Relaxed point defects in Mg2BiN (Cmcm)

Each is one defect in a periodic cell, named by the atoms that it adds and removes. Nearby atoms may have rearranged, and its site needn't be the most stable one. Unless it was free, the lattice is the bulk crystal's, which may come from another functional.

One N vacancy (Bi18Mg36N17), relaxed in r2SCAN:
71
Lattice="9.6149 0 0 0 0 -12.3591 -4.8074 11.4677 0" pbc="T T T"
Mg 1.776 3.229 -11.329
Mg 7.839 3.229 -11.329
Mg 4.807 3.352 -11.329
N 3.199 4.757 -11.329
N 6.416 4.757 -11.329
Mg 4.807 6.19 -11.329
Mg -1.705 6.275 -11.329
Mg 1.705 6.275 -11.329
Bi 4.807 10.022 -11.329
Bi -1.605 10.078 -11.329
Bi 1.605 10.078 -11.329
Bi 0 1.704 -9.273
Mg 3.201 5.217 -9.253
Mg 6.414 5.217 -9.253
N -1.588 6.635 -9.294
N 1.588 6.635 -9.294
N 4.807 6.65 -9.27
Mg 0 8.038 -9.316
Mg -3.221 8.055 -9.272
Mg 3.221 8.055 -9.272
Bi 3.241 1.356 -9.226
Bi 6.374 1.356 -9.226
Mg 0 5.198 -9.174
Bi 4.807 10.118 -7.297
Mg 4.807 3.399 -7.177
N 3.202 4.789 -7.192
N 6.413 4.789 -7.192
Mg -1.611 6.236 -7.196
Mg 1.611 6.236 -7.196
Mg 4.807 6.207 -7.208
Bi -1.608 10.023 -7.24
Bi 1.608 10.023 -7.24
Mg 1.598 3.418 -7.139
Mg 8.017 3.418 -7.139
N 0 4.817 -7.137
Bi 0 1.292 -5.15
Bi 3.191 1.408 -5.15
Bi 6.424 1.408 -5.15
Mg 3.206 5.305 -5.15
Mg 6.409 5.305 -5.15
Mg 0 5.354 -5.15
N -1.616 6.746 -5.15
N 1.616 6.746 -5.15
N 4.807 6.721 -5.15
Mg -3.223 8.116 -5.15
Mg 0 8.125 -5.15
Mg 3.223 8.116 -5.15
Mg 1.598 3.418 -3.16
Mg 8.017 3.418 -3.16
N 0 4.817 -3.162
Mg 4.807 3.399 -3.122
N 3.202 4.789 -3.107
N 6.413 4.789 -3.107
Mg -1.611 6.236 -3.103
Mg 1.611 6.236 -3.103
Mg 4.807 6.207 -3.091
Bi -1.608 10.023 -3.059
Bi 1.608 10.023 -3.059
Bi 4.807 10.118 -3.003
Bi 3.241 1.356 -1.073
Bi 6.374 1.356 -1.073
Mg 0 5.198 -1.125
Bi 0 1.704 -1.026
Mg 3.201 5.217 -1.046
Mg 6.414 5.217 -1.046
N -1.588 6.635 -1.005
N 1.588 6.635 -1.005
N 4.807 6.65 -1.03
Mg 0 8.038 -0.983
Mg -3.221 8.055 -1.028
Mg 3.221 8.055 -1.028
